Relaxed point defects in Cs3AlO3 (C2/m)

Each is one defect in a periodic cell, named by the atoms that it adds and removes. Nearby atoms may have rearranged, and its site needn't be the most stable one. Unless it was free, the lattice is the bulk crystal's, which may come from another functional.

F in place of one O atom (Al8Cs24FO23, charge +1), relaxed in r2SCAN:
56
Lattice="5.5902 6.065 -7.165 5.5902 -6.065 -7.165 -9.5288 6.065 -6.6234" pbc="T T T"
O 3.167 4.632 -19.111
Cs 0.782 3.545 -17.38
O -1.605 7.498 -15.766
O -1.585 4.602 -15.716
Al -0.965 6.065 -14.95
O 0.861 6.096 -14.741
Cs 7.286 2.921 -14.148
Cs 3.54 3.168 -13.966
Cs -0.206 2.933 -13.875
Cs -0.485 9.245 -13.84
O 10.218 -0.064 -13.545
O 2.656 -0.037 -13.271
Al 4.479 -0.033 -13.087
O -1.127 6.064 -13.124
Al 0.692 6.099 -12.905
Al -3.136 -0.145 -12.837
O 5.1 -1.491 -12.309
O 5.119 1.417 -12.3
O 1.329 4.649 -12.111
O 1.289 7.561 -12.117
F -2.553 1.361 -12.021
Cs 7.816 -0.012 -11.898
Cs 4.055 6.118 -11.789
Cs 0.319 -0.015 -11.596
Cs -3.526 6.144 -11.462
Cs 6.521 3.541 -10.653
Cs 2.773 -2.516 -10.5
Cs 2.745 2.556 -10.461
Cs -0.997 3.683 -10.263
Cs -0.995 8.57 -10.291
Cs -4.868 2.553 -10.15
Cs 5.28 -0.004 -9.59
Cs 1.556 6.119 -9.375
Cs -2.254 -0.034 -9.164
O 4.214 4.689 -9.061
Cs -6.069 6.086 -9.134
O 0.429 -1.425 -8.9
O 0.322 1.446 -8.888
O -3.445 4.662 -8.765
O -3.449 7.554 -8.655
Al 4.8 6.113 -8.219
Al 1.027 0.027 -8.093
O 2.848 0.125 -7.889
Al -2.803 6.082 -7.928
O -0.975 6.046 -7.765
O -8.484 6.131 -7.423
Cs 5.201 2.803 -7.164
Cs 5.463 -2.779 -7.123
Cs 1.472 3.202 -6.974
Cs -2.318 2.893 -6.841
O 0.866 -0.031 -6.272
Al 2.682 0.041 -6.053
O 3.361 -1.415 -5.304
O 3.26 1.497 -5.234
Cs 0.967 2.548 -3.451
O -1.423 1.522 -1.758

F in place of one O atom (Al8Cs24FO23, charge -1), relaxed in r2SCAN:
56
Lattice="5.5902 6.065 -7.165 5.5902 -6.065 -7.165 -9.5288 6.065 -6.6234" pbc="T T T"
Cs 0.78 3.467 -17.323
O -1.526 7.523 -15.863
O -1.497 4.681 -15.76
Al -0.863 6.141 -14.998
O 0.963 6.157 -14.764
Cs 6.989 2.9 -14.07
Cs 3.263 3.209 -13.994
Cs -0.511 9.293 -13.903
O 10.234 -0.075 -13.673
Cs -0.537 3.051 -13.648
O 2.719 0.12 -13.21
O -1.042 6.284 -13.19
Al 4.527 -0.002 -13.04
Al -3.039 -0.306 -12.927
Al 0.755 6.19 -12.929
O 5.19 1.449 -12.294
O 5.107 -1.46 -12.231
O 1.342 4.734 -12.118
O 1.405 7.628 -12.13
O -2.633 10.364 -11.977
Cs 7.96 0.025 -11.913
F -2.641 3.593 -11.865
Cs 4.087 5.995 -11.811
Cs 0.384 -0.087 -11.636
Cs -3.499 6.093 -11.489
Cs 6.582 3.541 -10.566
Cs 2.75 2.43 -10.524
Cs 2.841 -2.545 -10.429
Cs -1.024 8.55 -10.38
Cs -4.708 2.612 -10.174
Cs -0.817 3.78 -10.004
Cs 5.4 -0.034 -9.563
Cs 1.596 6.202 -9.404
Cs -2.237 -0.031 -9.318
O 3.86 4.461 -8.982
Cs -6.06 6.133 -9.035
O 0.439 -1.479 -8.936
O 0.396 1.392 -8.91
O -3.349 7.506 -8.699
O -3.503 4.633 -8.539
Al 4.775 5.808 -8.304
Al 1.046 -0.037 -8.12
O 2.863 -0.011 -7.856
Al -2.77 6.074 -7.862
O -0.937 5.975 -7.709
O -8.597 5.346 -7.602
Cs 5.071 -2.964 -7.165
Cs 5.228 2.695 -7.152
Cs 1.551 3.207 -7.003
Cs -2.259 2.825 -6.789
O 0.817 -0.076 -6.316
Al 2.621 -0.026 -6.02
O 3.207 -1.478 -5.216
O 3.167 1.444 -5.215
Cs 0.993 2.562 -3.46
O -1.225 1.21 -2.032

F in place of one O atom (Al8Cs24FO23, atomic moments summing to 0.2 μB), relaxed in r2SCAN:
56
Lattice="5.5902 6.065 -7.165 5.5902 -6.065 -7.165 -9.5288 6.065 -6.6234" pbc="T T T"
O 3.047 4.495 -19.052
Cs 0.777 3.488 -17.313
O -1.531 4.73 -15.772
O -1.53 7.596 -15.826
Al -0.888 6.182 -15.002
O 0.939 6.171 -14.775
Cs 6.927 2.954 -14.079
Cs 3.206 3.187 -13.986
Cs -0.606 3.084 -13.722
O 10.254 0.061 -13.579
O 2.676 0.051 -13.233
O -1.061 6.269 -13.19
Al 4.493 0.017 -13.04
Al -3.13 -0.289 -12.875
Al 0.745 6.183 -12.939
O 5.101 1.491 -12.282
O 5.114 -1.422 -12.228
F -2.36 1.153 -12.203
O 1.304 4.705 -12.149
O 1.403 7.608 -12.133
Cs 7.881 0.062 -11.898
Cs 4.077 6.033 -11.788
Cs 0.347 0.028 -11.625
Cs -3.423 6.017 -11.502
Cs 2.783 -2.501 -10.459
Cs 2.754 2.551 -10.475
Cs 6.556 3.587 -10.531
Cs -1.037 8.539 -10.338
Cs -4.764 2.603 -10.173
Cs -0.882 3.769 -10.153
Cs 5.333 0.024 -9.597
Cs 1.572 6.208 -9.366
Cs -2.226 0.005 -9.247
Cs -6.018 6.142 -9.137
O 0.396 -1.397 -8.942
O 0.415 1.455 -8.947
O 4.024 4.551 -8.906
O -3.364 7.476 -8.725
O -3.46 4.599 -8.606
Al 4.81 5.97 -8.245
Al 1.042 0.031 -8.125
O 2.86 0.01 -7.859
Al -2.768 6.048 -7.889
O -0.939 6.01 -7.707
O -8.494 5.682 -7.475
Cs 5.041 -2.744 -7.135
Cs 5.289 2.673 -7.086
Cs 1.567 3.249 -7.007
Cs -2.167 2.86 -6.796
Cs -5.982 3.262 -6.704
O 0.807 0.033 -6.32
Al 2.616 0.02 -6.026
O 3.166 -1.447 -5.212
O 3.22 1.473 -5.231
Cs 0.966 2.603 -3.474
O -1.24 1.344 -1.957
